Relaxed point defects in Ag2CdGeSe4 (I-42m)

Each is one defect in a periodic cell, named by the atoms that it adds and removes. Nearby atoms may have rearranged, and its site needn't be the most stable one. Unless it was free, the lattice is the bulk crystal's, which may come from another functional.

One Se vacancy (Ag12Cd6Ge6Se23, charge +2), relaxed in r2SCAN:
47
Lattice="2.9457 -8.8371 -6.0957 2.9457 8.8371 -6.0957 8.8371 -2.9457 6.0957" pbc="T T T"
Ag 5.871 -2.888 -9.09
Se 7.191 -4.56 -7.622
Se 10.236 -1.266 -7.57
Se 4.449 -1.34 -7.541
Se 4.658 4.345 -7.537
Cd 8.817 -3.07 -6.183
Ge 11.716 -0.022 -6.171
Ge 5.875 -5.888 -6.133
Ge 5.439 -0.459 -5.638
Se 7.352 -7.051 -4.67
Se 10.502 -4.496 -4.695
Se 4.702 -4.373 -4.698
Se 13.061 -1.382 -4.732
Se 7.359 -1.284 -4.678
Se 4.502 7.162 -4.729
Se 10.411 1.286 -4.637
Se 7.182 4.499 -4.623
Se 4.56 1.364 -4.544
Ag 6.305 -9.093 -3.635
Ag 2.67 -5.438 -3.647
Ag 9.019 -5.8 -3.008
Ag 11.721 -2.875 -3.045
Ag 6.001 -2.807 -2.965
Ag 2.855 0.019 -3.004
Ag 11.863 2.772 -2.977
Ag 8.87 0.024 -2.933
Ag 5.954 2.923 -2.923
Ag 8.681 5.894 -2.927
Se 10.163 -7.584 -1.513
Se 7.592 -4.235 -1.473
Se 10.185 4.24 -1.532
Se 4.267 -1.593 -1.444
Se 10.209 -1.578 -1.379
Se 1.534 1.643 -1.446
Se 7.495 1.558 -1.377
Ge 2.953 -3 -0.052
Cd 11.65 -5.997 -0.005
Cd 11.749 0.024 0.044
Ge 8.871 2.948 -0.017
Ge 8.873 -2.919 0.058
Cd 5.873 -0.03 0.07
Cd 6.285 -5.497 0.379
Se 10.161 -4.334 1.484
Se 7.435 -1.69 1.5
Se 10.213 1.663 1.473
Ag 8.845 -0.021 2.901
Cd 8.81 -2.979 6.015

One Se vacancy (Ag12Cd6Ge6Se23, charge -2), loosely relaxed in r2SCAN:
47
Lattice="2.9457 -8.8371 -6.0957 2.9457 8.8371 -6.0957 8.8371 -2.9457 6.0957" pbc="T T T"
Cd 5.888 0.03 -12.147
Ag 6.01 -2.857 -9.146
Ag 6.132 2.242 -8.797
Ag 7.952 0.236 -8.571
Se 10.195 -1.153 -7.706
Se 4.731 4.299 -7.717
Se 7.238 -4.6 -7.531
Se 4.509 -1.406 -7.549
Ge 6.113 0.169 -6.505
Ge 5.873 -5.931 -6.074
Cd 8.847 -2.915 -6.133
Cd 3.06 2.971 -6.11
Ge 5.863 5.886 -6.116
Cd 2.999 -2.946 -6.009
Se 7.195 -1.352 -4.793
Se 4.58 1.247 -4.81
Se 10.477 -4.523 -4.692
Se 13.158 -1.284 -4.67
Se 10.371 1.336 -4.66
Se 7.041 -7.361 -4.555
Se 4.422 -4.756 -4.577
Se 7.231 4.461 -4.637
Se 4.593 7.445 -4.582
Ag 5.799 -2.959 -3.273
Ag 8.81 -5.987 -3.224
Ag 11.859 -2.907 -3.052
Ag 8.69 -0.054 -3.1
Ag 3.059 -0.04 -3.054
Ag 5.79 2.798 -3.122
Ag 11.848 2.803 -2.968
Ag 8.685 5.96 -2.996
Se 7.606 -4.156 -1.567
Se 4.412 -1.63 -1.466
Se 10.222 -1.515 -1.478
Se 1.621 1.584 -1.499
Se 10.198 4.312 -1.496
Se 10.167 -7.416 -1.449
Se 7.467 1.597 -1.422
Ge 8.778 -8.836 -0.063
Ge 8.918 -2.865 -0.023
Ge 8.871 2.948 -0.032
Cd 5.845 0.033 0.074
Cd 6.37 -5.398 0.352
Se 10.253 1.637 1.411
Se 10.158 -4.278 1.476
Se 7.505 -1.608 1.467
Ag 8.843 0.064 3.049

One Se vacancy (Ag12Cd6Ge6Se23, charge +1, atomic moments summing to 0.7 μB), relaxed in r2SCAN:
47
Lattice="2.9457 -8.8371 -6.0957 2.9457 8.8371 -6.0957 8.8371 -2.9457 6.0957" pbc="T T T"
Ag 5.831 -2.815 -9.016
Se 7.164 -4.541 -7.594
Se 10.257 -1.354 -7.583
Se 4.408 -1.299 -7.513
Se 4.635 4.37 -7.527
Ge 11.703 -0.049 -6.21
Ge 5.86 -5.907 -6.138
Cd 8.737 -3.04 -6.089
Cd 2.963 2.94 -5.953
Ge 5.098 -0.798 -5.225
Se 7.448 -1.143 -4.753
Se 7.341 -7.064 -4.663
Se 10.468 -4.519 -4.691
Se 4.659 -4.399 -4.728
Se 13.052 -1.382 -4.748
Se 10.419 1.288 -4.676
Se 4.507 7.136 -4.71
Se 4.667 1.472 -4.553
Se 7.178 4.477 -4.637
Ag 6.327 -9.126 -3.616
Ag 2.61 -5.406 -3.643
Ag 2.955 0.027 -3.175
Ag 11.722 -2.901 -3.074
Ag 6.015 -2.657 -3.133
Ag 8.952 -5.765 -2.96
Ag 11.848 2.776 -2.994
Ag 8.738 5.864 -3.002
Ag 8.923 0.005 -2.916
Ag 5.965 2.959 -2.839
Se 10.128 -7.624 -1.58
Se 7.532 -4.139 -1.509
Se 1.588 1.552 -1.457
Se 10.188 4.234 -1.511
Se 4.275 -1.583 -1.45
Se 10.269 -1.564 -1.353
Se 7.53 1.55 -1.378
Cd 11.657 -5.988 -0.165
Ge 2.964 -2.994 -0.058
Cd 11.765 5.84 -0.06
Ge 8.891 -2.9 0.031
Ge 8.87 2.94 0.01
Cd 5.878 -0.018 0.061
Cd 6.307 -5.476 0.353
Se 10.145 -4.365 1.438
Se 7.475 -1.654 1.489
Se 10.239 1.686 1.494
Ag 8.943 -0.047 2.939

One Se vacancy (Ag12Cd6Ge6Se23, charge -1, atomic moments summing to 0.6 μB), relaxed in r2SCAN:
47
Lattice="2.9457 -8.8371 -6.0957 2.9457 8.8371 -6.0957 8.8371 -2.9457 6.0957" pbc="T T T"
Ag 5.99 -2.888 -9.149
Ag 6.129 2.287 -8.774
Ag 7.966 0.215 -8.572
Se 10.227 -1.129 -7.663
Se 4.751 4.376 -7.656
Se 4.503 -1.419 -7.579
Se 7.229 -4.612 -7.516
Ge 6.092 0.14 -6.545
Cd 2.953 -8.82 -6.081
Ge 5.868 -5.943 -6.055
Cd 8.852 -2.93 -6.136
Cd 3.04 2.973 -6.105
Cd 2.988 -2.96 -6.016
Se 4.611 1.252 -4.855
Se 7.201 -1.326 -4.832
Se 10.456 -4.542 -4.685
Se 13.146 -1.293 -4.671
Se 4.421 -4.75 -4.562
Se 10.395 1.349 -4.631
Se 7.222 4.5 -4.605
Se 4.61 7.333 -4.636
Se 7.021 -7.382 -4.529
Ag 5.815 -2.936 -3.293
Ag 8.786 -5.986 -3.214
Ag 11.835 -2.922 -3.065
Ag 8.68 -0.054 -3.1
Ag 3.074 -0.016 -3.078
Ag 5.775 2.793 -3.118
Ag 11.862 2.841 -2.965
Ag 8.709 5.986 -2.968
Se 7.594 -4.153 -1.567
Se 10.169 -7.428 -1.454
Se 4.402 -1.626 -1.459
Se 10.22 -1.511 -1.49
Se 1.629 1.576 -1.496
Se 10.183 4.307 -1.493
Se 7.449 1.592 -1.427
Ge 8.798 -8.805 -0.046
Ge 2.982 -2.948 -0.023
Ge 8.919 -2.86 -0.031
Ge 8.852 2.938 -0.029
Cd 5.846 0.038 0.097
Cd 6.348 -5.408 0.338
Se 10.235 1.627 1.41
Se 10.173 -4.263 1.462
Se 7.508 -1.611 1.464
Ag 8.851 0.047 3.046

One Ag vacancy (Ag11Cd6Ge6Se24, charge -1), relaxed in r2SCAN:
47
Lattice="2.9457 -8.8371 -6.0957 2.9457 8.8371 -6.0957 8.8371 -2.9457 6.0957" pbc="T T T"
Ag 5.899 -2.898 -9.149
Ag 8.749 0.14 -9.028
Se 7.004 1.458 -7.619
Se 4.728 4.428 -7.617
Se 7.23 -4.554 -7.541
Se 4.504 -1.368 -7.506
Se 10.411 -1.32 -7.548
Cd 8.745 2.898 -6.173
Cd 3.017 2.965 -6.17
Ge 5.87 -5.884 -6.079
Cd 8.837 -2.955 -6.09
Ge 5.907 -0.003 -6.113
Ge 11.79 -0.017 -6.07
Ge 5.844 5.88 -6.11
Cd 2.985 -3.037 -6.022
Cd 14.676 -2.86 -6.024
Se 7.243 -7.247 -4.66
Se 10.425 1.388 -4.684
Se 7.244 4.584 -4.651
Se 4.418 -4.781 -4.577
Se 10.482 -4.536 -4.636
Se 7.231 -1.351 -4.631
Se 13.243 -1.124 -4.567
Se 4.537 1.307 -4.645
Se 4.57 7.291 -4.648
Ag 5.773 -3.048 -3.205
Ag 11.911 -2.86 -3.155
Ag 5.896 2.948 -3.092
Ag 8.812 -5.857 -3.049
Ag 2.954 -0.062 -3.046
Ag 8.883 0.006 -3.042
Ag 11.856 2.842 -2.933
Se 10.153 -7.487 -1.452
Se 7.436 -4.264 -1.465
Se 10.213 -1.644 -1.457
Se 1.623 1.578 -1.459
Se 4.313 -1.645 -1.444
Se 7.493 1.605 -1.447
Se 10.211 4.301 -1.433
Ge 8.845 -2.98 -0.013
Cd 5.889 -0.025 -0.002
Ge 8.856 2.945 -0.002
Se 7.537 -1.596 1.441
Se 10.219 1.592 1.419
Se 10.156 -4.343 1.451
Ag 5.913 -2.918 3.06
Ag 8.861 0.022 3.072

One Cd vacancy (Ag12Cd5Ge6Se24, charge -2), relaxed in r2SCAN:
47
Lattice="2.9457 -8.8371 -6.0957 2.9457 8.8371 -6.0957 8.8371 -2.9457 6.0957" pbc="T T T"
Ag 5.984 -2.885 -9.255
Ag 8.734 -0.115 -9.259
Ag 5.792 2.894 -9.28
Se 7.248 -4.505 -7.565
Se 4.539 -1.361 -7.58
Se 10.426 -1.278 -7.578
Se 7.213 1.345 -7.594
Se 4.581 4.514 -7.567
Ge 5.881 -5.911 -6.167
Cd 2.944 -2.963 -6.089
Cd 8.899 -2.94 -6.134
Ge 5.885 -0.005 -6.136
Cd 8.814 2.923 -6.108
Ge 11.798 -0.011 -6.042
Ge 5.867 5.887 -6.048
Se 13.198 -1.424 -4.853
Se 4.457 7.297 -4.867
Se 10.458 -4.553 -4.654
Se 4.585 -4.541 -4.661
Se 7.259 -1.322 -4.684
Se 4.528 1.316 -4.669
Se 7.215 -7.216 -4.64
Se 10.445 1.397 -4.636
Se 7.285 4.552 -4.636
Ag 8.859 -5.902 -3.067
Ag 5.915 -2.931 -3.063
Ag 11.87 -2.841 -3.14
Ag 5.883 2.944 -3.078
Ag 8.863 0.016 -3.032
Ag 2.892 0.112 -2.946
Ag 11.708 3.022 -2.941
Ag 8.906 5.802 -2.921
Se 4.281 -1.638 -1.451
Se 10.174 -7.493 -1.44
Se 7.502 -4.293 -1.442
Se 10.192 -1.638 -1.442
Se 7.43 1.551 -1.428
Se 1.522 1.52 -1.263
Se 10.251 4.347 -1.25
Ge 8.844 2.943 -0.055
Ge 8.835 -2.956 0.036
Cd 5.834 -0.041 0.041
Cd 11.771 0.037 -0.011
Se 10.198 -4.285 1.481
Se 7.495 -1.615 1.488
Se 10.142 1.584 1.457
Ag 8.946 -0.07 3.135

One Cd vacancy (Ag12Cd5Ge6Se24, charge -1, atomic moments summing to 0.7 μB), relaxed in r2SCAN:
47
Lattice="2.9457 -8.8371 -6.0957 2.9457 8.8371 -6.0957 8.8371 -2.9457 6.0957" pbc="T T T"
Ag 5.782 2.895 -9.256
Ag 5.974 -2.887 -9.246
Ag 8.731 -0.116 -9.242
Se 7.239 -4.517 -7.577
Se 4.541 -1.353 -7.587
Se 10.436 -1.298 -7.597
Se 7.221 1.355 -7.599
Se 4.559 4.526 -7.579
Ge 5.883 -5.905 -6.153
Cd 2.956 -2.955 -6.093
Cd 8.882 -2.945 -6.137
Ge 5.886 -0.006 -6.136
Ge 11.815 -0.012 -6.067
Cd 8.82 2.925 -6.107
Ge 5.869 5.897 -6.056
Se 4.461 7.292 -4.855
Se 13.199 -1.42 -4.843
Se 4.576 -4.544 -4.654
Se 10.459 -4.543 -4.659
Se 7.262 -1.319 -4.687
Se 4.531 1.319 -4.67
Se 10.462 1.39 -4.651
Se 7.212 -7.219 -4.636
Se 7.284 4.557 -4.645
Ag 8.854 -5.895 -3.065
Ag 5.907 -2.924 -3.059
Ag 11.862 -2.839 -3.131
Ag 5.889 2.94 -3.078
Ag 8.871 0.02 -3.039
Ag 2.859 0.126 -2.947
Ag 11.69 3.026 -2.934
Ag 8.916 5.783 -2.919
Se 10.205 -7.495 -1.472
Se 7.493 -4.293 -1.451
Se 4.275 -1.607 -1.461
Se 10.186 -1.637 -1.451
Se 7.441 1.555 -1.439
Se 1.504 1.49 -1.216
Se 10.267 4.359 -1.235
Ge 8.832 -2.957 0.027
Cd 5.849 -0.029 0.046
Cd 11.761 0.022 -0.008
Ge 8.833 2.938 -0.045
Se 10.189 -4.291 1.478
Se 7.502 -1.618 1.492
Se 10.142 1.588 1.457
Ag 8.984 -0.104 3.152

One Ge vacancy (Ag12Cd6Ge5Se24, charge -4), relaxed in r2SCAN:
47
Lattice="2.9457 -8.8371 -6.0957 2.9457 8.8371 -6.0957 8.8371 -2.9457 6.0957" pbc="T T T"
Cd 5.861 -0.009 -12.039
Ag 5.791 -2.86 -9.034
Se 7.239 -4.55 -7.524
Se 10.415 -1.357 -7.532
Se 4.628 -1.243 -7.466
Se 7.132 1.229 -7.461
Se 4.536 4.532 -7.521
Cd 3.048 -2.829 -6.297
Cd 8.715 2.8 -6.275
Ge 5.881 -5.868 -6.097
Ge 11.765 -0.026 -6.077
Cd 8.71 -2.859 -5.904
Cd 3.057 2.831 -5.889
Se 7.272 -7.258 -4.713
Se 4.536 -4.528 -4.683
Se 10.455 -4.538 -4.681
Se 7.128 -1.27 -4.747
Se 4.641 1.236 -4.746
Se 10.432 1.34 -4.654
Se 7.249 4.539 -4.662
Se 13.102 -1.307 -4.561
Se 4.586 7.23 -4.581
Ag 8.777 -0.197 -3.162
Ag 5.712 2.886 -3.161
Ag 8.834 -5.866 -3.061
Ag 6.04 -2.888 -3.122
Ag 3.023 0.183 -3.111
Ag 5.836 -8.668 -2.971
Ag 3.126 -5.936 -2.952
Ag 11.827 -3.049 -2.932
Se 7.521 1.626 -1.569
Se 4.262 -1.62 -1.521
Se 10.165 -7.502 -1.43
Se 7.473 -4.307 -1.393
Se 10.182 -1.566 -1.398
Se 1.553 1.563 -1.388
Se 10.198 4.307 -1.42
Cd 5.902 0.008 -0.161
Ge 8.861 -2.951 0.001
Ge 2.948 -2.946 0.002
Ge 8.815 2.917 -0.023
Se 7.481 -1.566 1.408
Se 10.204 1.628 1.42
Se 10.195 -4.275 1.456
Ag 8.864 -5.905 3.039
Ag 5.876 -2.923 3.038
Ag 8.866 0.023 3.043

One Ge vacancy (Ag12Cd6Ge5Se24, charge -3, atomic moments summing to 0.7 μB), relaxed in r2SCAN:
47
Lattice="2.9457 -8.8371 -6.0957 2.9457 8.8371 -6.0957 8.8371 -2.9457 6.0957" pbc="T T T"
Cd 5.878 0.016 -12.074
Ag 5.711 -2.775 -9.119
Se 7.192 -4.49 -7.589
Se 10.325 -1.238 -7.563
Se 4.682 4.44 -7.549
Se 4.602 -1.27 -7.403
Se 7.047 1.148 -7.189
Cd 8.721 2.824 -6.218
Ge 5.89 -5.855 -6.14
Ge 11.754 -0.02 -6.066
Ge 5.9 5.893 -6.076
Cd 8.679 -2.802 -5.995
Cd 3.093 2.821 -5.983
Se 7.269 -7.234 -4.734
Se 4.519 -4.534 -4.718
Se 10.422 -4.514 -4.746
Se 7.13 -1.291 -4.643
Se 13.115 -1.307 -4.562
Se 4.622 1.278 -4.641
Se 10.447 1.351 -4.627
Se 7.287 4.589 -4.635
Se 4.595 7.266 -4.581
Ag 8.862 -5.862 -3.079
Ag 5.947 -2.942 -3.089
Ag 8.835 -0.198 -3.117
Ag 2.943 0.078 -3.145
Ag 5.775 2.958 -3.127
Ag 5.669 -8.393 -2.976
Ag 3.442 -6.154 -2.992
Ag 11.875 -3.145 -2.999
Ag 8.788 5.985 -2.957
Ag 11.854 2.832 -2.946
Se 7.533 1.627 -1.566
Se 10.151 -7.532 -1.456
Se 4.256 -1.606 -1.499
Se 10.217 4.319 -1.451
Se 7.471 -4.327 -1.416
Se 10.223 -1.645 -1.425
Se 1.569 1.586 -1.438
Cd 11.799 -5.797 -0.21
Cd 5.923 0.001 -0.145
Ge 8.845 -2.969 0.001
Ge 8.825 2.942 -0.049
Se 7.477 -1.586 1.413
Se 10.222 1.617 1.361
Se 10.138 -4.333 1.457
Ag 8.87 0.037 2.993

One interstitial Se atom (Ag12Cd6Ge6Se25, charge -2), loosely relaxed in r2SCAN:
49
Lattice="2.9457 -8.8371 -6.0957 2.9457 8.8371 -6.0957 8.8371 -2.9457 6.0957" pbc="T T T"
Ag 6.151 -2.716 -9.165
Se 7.138 -4.676 -7.74
Se 4.689 4.535 -7.601
Se 4.518 -1.502 -7.511
Se 10.39 -1.209 -7.533
Se 7.218 1.246 -7.488
Cd 8.63 -2.905 -6.438
Ge 5.691 -5.856 -6.203
Ge 5.819 -0.096 -6.089
Cd 8.776 2.807 -5.941
Ge 11.711 -0.018 -5.845
Se 10.542 -4.012 -5.014
Se 7.199 -6.959 -4.81
Se 7.121 -1.518 -4.715
Se 4.496 1.265 -4.662
Se 4.683 7.458 -4.732
Se 4.54 -4.463 -4.641
Se 7.33 4.69 -4.619
Se 13.1 -1.414 -4.461
Se 10.274 1.223 -4.379
Se 10.374 -7.304 -4.04
Ag 8.804 -5.213 -3.497
Ag 5.984 2.931 -3.262
Ag 6.112 -8.573 -3.133
Ag 3.073 -5.953 -3.087
Ag 8.65 -0.303 -3.007
Ag 11.759 -3.079 -2.885
Ag 5.903 -3.007 -2.851
Ag 2.867 0.038 -2.924
Ag 11.715 2.909 -2.926
Se 7.474 1.566 -1.601
Se 1.335 1.61 -1.477
Se 7.469 -4.535 -1.412
Se 10.097 -1.764 -1.398
Se 4.362 -1.497 -1.372
Se 10.033 4.181 -1.421
Se 9.97 -7.545 -1.205
Cd 11.85 -0.132 -0.173
Cd 11.658 -6.018 0.037
Ge 2.981 -2.899 -0.008
Cd 11.533 5.814 -0.041
Ge 8.817 -3.192 0.059
Cd 6.02 0.108 0.122
Ge 8.597 2.731 0.231
Se 10.707 1.804 1.156
Se 7.636 -1.729 1.427
Se 10.219 -4.402 1.557
Ag 9.491 -0.054 2.518
Ag 6.025 -2.792 3.213

One interstitial Se atom (Ag12Cd6Ge6Se25, charge -1, atomic moments summing to 0.7 μB), relaxed in r2SCAN:
49
Lattice="2.9457 -8.8371 -6.0957 2.9457 8.8371 -6.0957 8.8371 -2.9457 6.0957" pbc="T T T"
Ag 6.117 -2.792 -9.141
Se 7.209 -4.677 -7.689
Se 4.681 4.563 -7.616
Se 4.525 -1.476 -7.527
Se 10.403 -1.222 -7.525
Se 7.195 1.292 -7.473
Cd 8.663 -2.872 -6.371
Cd 3.067 2.852 -6.279
Ge 5.753 -5.839 -6.181
Cd 14.543 -2.983 -6.101
Ge 5.82 -0.084 -6.087
Ge 11.726 0.001 -5.881
Cd 8.777 2.838 -5.947
Se 10.495 -4.073 -4.904
Se 7.143 -7.081 -4.759
Se 4.556 -4.465 -4.656
Se 7.101 -1.508 -4.697
Se 4.49 1.273 -4.666
Se 4.642 7.399 -4.708
Se 7.32 4.692 -4.625
Se 13.102 -1.39 -4.491
Se 10.305 1.254 -4.422
Se 10.407 -7.27 -4.155
Ag 8.771 -5.382 -3.44
Ag 5.987 2.917 -3.287
Ag 5.984 -8.651 -3.066
Ag 3.065 -5.931 -3.103
Ag 8.673 -0.272 -3.071
Ag 2.869 0.037 -2.959
Ag 11.778 -3.013 -2.878
Ag 11.716 2.919 -2.949
Ag 5.898 -3.02 -2.844
Se 7.51 1.588 -1.635
Se 1.41 1.618 -1.459
Se 7.49 -4.488 -1.391
Se 10.102 -1.696 -1.398
Se 4.342 -1.503 -1.401
Se 10.086 4.204 -1.381
Se 10.026 -7.571 -1.272
Cd 11.675 -5.998 0.009
Ge 2.982 -2.892 -0.012
Cd 6.009 0.105 0.035
Ge 8.85 -3.132 0.052
Ge 8.656 2.788 0.149
Se 10.643 1.721 1.239
Se 7.556 -1.756 1.433
Se 10.212 -4.39 1.534
Ag 9.33 -0.097 2.576
Ag 5.979 -2.847 3.236

One interstitial Ag atom (Ag13Cd6Ge6Se24, charge +1), relaxed in r2SCAN:
49
Lattice="2.9457 -8.8371 -6.0957 2.9457 8.8371 -6.0957 8.8371 -2.9457 6.0957" pbc="T T T"
Ag 6.089 -2.826 -8.946
Se 4.541 4.553 -7.558
Se 7.318 -4.592 -7.513
Se 4.511 -1.354 -7.503
Se 10.343 -1.278 -7.522
Se 7.194 1.332 -7.533
Ge 5.895 -5.897 -6.114
Ge 5.88 -0.016 -6.078
Ge 11.771 -0.007 -6.096
Cd 3.034 2.931 -6.099
Cd 8.824 2.87 -6.085
Cd 8.802 -2.902 -6.049
Se 4.591 -4.539 -4.663
Se 13.201 -1.271 -4.671
Se 7.297 4.595 -4.681
Se 4.534 7.239 -4.685
Se 7.229 -7.229 -4.649
Se 10.415 -4.509 -4.617
Se 7.248 -1.288 -4.599
Se 4.488 1.269 -4.625
Se 10.421 1.298 -4.625
Ag 5.774 3.049 -3.288
Ag 11.981 -2.999 -3.209
Ag 5.823 -8.799 -3.102
Ag 5.937 -2.952 -3.07
Ag 11.758 2.911 -3.077
Ag 8.87 -5.934 -3.036
Ag 3.007 -5.829 -3.027
Ag 2.883 -0.024 -2.978
Ag 8.85 0.014 -2.903
Ag 8.693 5.879 -2.869
Se 10.19 -7.552 -1.474
Se 7.457 -4.379 -1.476
Se 10.247 -1.788 -1.469
Se 4.283 -1.642 -1.488
Se 1.574 1.663 -1.496
Se 7.397 1.773 -1.475
Se 10.217 4.323 -1.47
Cd 11.766 -5.971 -0.009
Ge 8.823 -3.119 -0.006
Ge 2.944 -2.948 -0.008
Cd 0.026 0.048 -0.032
Cd 5.782 -0.009 -0.027
Ag 8.864 0.021 -0.001
Ge 8.838 3.076 0.003
Se 7.413 -1.765 1.44
Se 10.203 -4.356 1.464
Se 10.289 1.796 1.478
Ag 8.83 0.017 2.885

One interstitial Cd atom (Ag12Cd7Ge6Se24, charge +1, atomic moments summing to 0.7 μB), relaxed in r2SCAN:
49
Lattice="2.9457 -8.8371 -6.0957 2.9457 8.8371 -6.0957 8.8371 -2.9457 6.0957" pbc="T T T"
Ag 8.636 0.018 -9.252
Ag 6.124 -2.898 -8.864
Se 4.518 -1.343 -7.551
Se 10.314 -1.199 -7.554
Se 4.572 4.517 -7.578
Se 7.406 -4.64 -7.484
Se 7.197 1.346 -7.508
Cd 2.974 -8.763 -6.141
Ge 5.926 -5.886 -6.103
Cd 8.848 -2.864 -6.068
Ge 5.894 -0.047 -6.09
Ge 5.866 5.862 -6.094
Cd 3.208 2.913 -6.007
Cd 8.816 2.866 -6.032
Se 4.596 -4.52 -4.691
Se 13.202 -1.254 -4.68
Se 4.457 7.175 -4.695
Se 7.188 -7.24 -4.601
Se 10.349 -4.413 -4.558
Se 7.233 -1.346 -4.631
Se 4.518 1.17 -4.585
Se 10.445 1.309 -4.604
Se 7.305 4.621 -4.649
Ag 5.778 3.023 -3.336
Ag 11.964 -2.951 -3.202
Ag 8.854 -5.919 -3.054
Ag 3.048 -5.845 -3.064
Ag 5.94 -2.973 -3.06
Ag 2.836 -0.072 -2.982
Ag 8.81 -0.001 -2.989
Ag 11.768 2.908 -3.028
Ag 8.685 5.969 -2.863
Se 10.272 4.439 -1.552
Se 10.178 -7.524 -1.487
Se 7.435 -4.395 -1.458
Se 4.235 -1.7 -1.512
Se 1.626 1.648 -1.47
Se 7.301 1.651 -1.503
Se 10.237 -1.723 -1.407
Cd 11.786 -5.956 -0.053
Cd 5.616 0.015 -0.099
Ge 8.827 -8.83 -0.009
Ge 8.815 -3.144 -0.012
Cd 8.859 0.118 0.007
Ge 8.861 3.177 0.017
Se 10.193 -4.384 1.44
Se 7.419 -1.699 1.379
Se 10.43 1.645 1.515
Ag 8.866 0.024 2.98

One interstitial Ge atom (Ag12Cd6Ge7Se24, charge +2), loosely relaxed in r2SCAN:
49
Lattice="2.9457 -8.8371 -6.0957 2.9457 8.8371 -6.0957 8.8371 -2.9457 6.0957" pbc="T T T"
Ag 5.878 -2.902 -9.321
Ag 5.914 3.002 -9.046
Se 7.109 -4.564 -7.668
Se 4.613 -1.348 -7.61
Se 7.269 1.358 -7.531
Se 4.513 4.539 -7.487
Se 10.442 -1.369 -7.372
Ge 5.741 -5.871 -6.238
Ge 5.917 -0.01 -6.121
Cd 2.949 8.796 -6.081
Cd 8.578 -3.211 -5.953
Cd 3.108 -2.788 -6.005
Cd 8.814 2.956 -6.043
Ge 11.793 -0.003 -5.858
Se 7.17 -7.255 -4.836
Se 4.513 -4.577 -4.674
Se 7.297 -1.307 -4.657
Se 4.572 1.309 -4.666
Se 4.631 7.289 -4.651
Se 10.407 -4.605 -4.64
Se 13.203 -1.352 -4.559
Se 7.281 4.625 -4.621
Se 10.411 1.361 -4.546
Ge 8.768 -8.903 -3.158
Ag 8.742 -5.984 -3.107
Ag 5.948 -2.962 -3.144
Ag 11.807 -3.016 -3.111
Ag 2.914 0.027 -3.086
Ag 5.856 3.016 -3.148
Ag 5.96 -8.791 -2.99
Ag 11.787 2.954 -2.979
Ag 8.867 -0.037 -2.939
Se 4.242 -1.674 -1.576
Se 7.456 -4.366 -1.499
Se 10.228 -1.691 -1.483
Se 1.475 1.584 -1.545
Se 7.451 1.652 -1.548
Se 10.154 4.292 -1.422
Se 10.132 -7.498 -1.333
Cd 5.852 -0.038 -0.276
Ge 8.896 -3.078 -0.111
Ge 2.96 -2.948 -0.011
Cd 11.768 -0.06 0.014
Ge 8.792 2.909 -0.031
Se 7.502 -1.637 1.263
Se 10.16 -4.346 1.44
Se 10.131 1.571 1.411
Ag 8.707 0.001 2.978
Ag 5.989 -2.86 3.076

Se in place of one Ag atom (Ag11Cd6Ge6Se25, charge +1), loosely relaxed in r2SCAN:
48
Lattice="2.9457 -8.8371 -6.0957 2.9457 8.8371 -6.0957 8.8371 -2.9457 6.0957" pbc="T T T"
Ag 5.902 -2.882 -9.08
Se 6.324 3.198 -8.377
Se 7.233 -4.58 -7.616
Se 4.438 -1.301 -7.608
Se 10.318 -1.323 -7.628
Se 4.557 4.451 -7.331
Se 7.346 1.314 -7.208
Ge 5.85 -5.903 -6.194
Cd 8.807 -2.988 -6.152
Ge 5.747 -0.131 -6.023
Se 4.5 -4.529 -4.805
Se 13.24 -1.115 -4.773
Se 7.19 -7.199 -4.704
Se 10.513 -4.501 -4.72
Se 7.21 -1.392 -4.653
Se 4.464 7.302 -4.68
Se 4.525 1.31 -4.592
Se 10.438 1.26 -4.639
Se 7.236 4.627 -4.508
Ag 11.95 -2.794 -3.316
Ag 8.821 -5.788 -3.204
Ag 5.778 -8.724 -3.094
Ag 5.841 -3.034 -3.086
Ag 11.882 2.795 -3.093
Ag 2.915 -0.08 -3.037
Ag 8.848 -0.088 -3.02
Ag 5.932 2.886 -3.038
Se 10.049 -7.488 -1.607
Se 7.467 -4.321 -1.472
Se 10.196 -1.745 -1.521
Se 7.506 1.54 -1.454
Se 1.574 1.594 -1.549
Se 10.266 4.181 -1.516
Se 4.295 -1.636 -1.439
Cd 11.686 -11.711 -0.09
Ge 8.787 -8.862 -0.109
Cd 11.655 -5.958 -0.145
Ge 8.816 -2.994 -0.022
Cd 5.874 -0.008 0.02
Ge 8.855 2.918 -0.049
Ge 3.002 -2.854 0.126
Cd 11.566 -0.223 0.123
Cd 6.035 -5.714 0.25
Se 10.176 -4.341 1.411
Se 7.517 -1.612 1.421
Se 10.228 1.648 1.438
Ag 8.835 0.052 2.992
Ag 6.001 -2.889 3.156
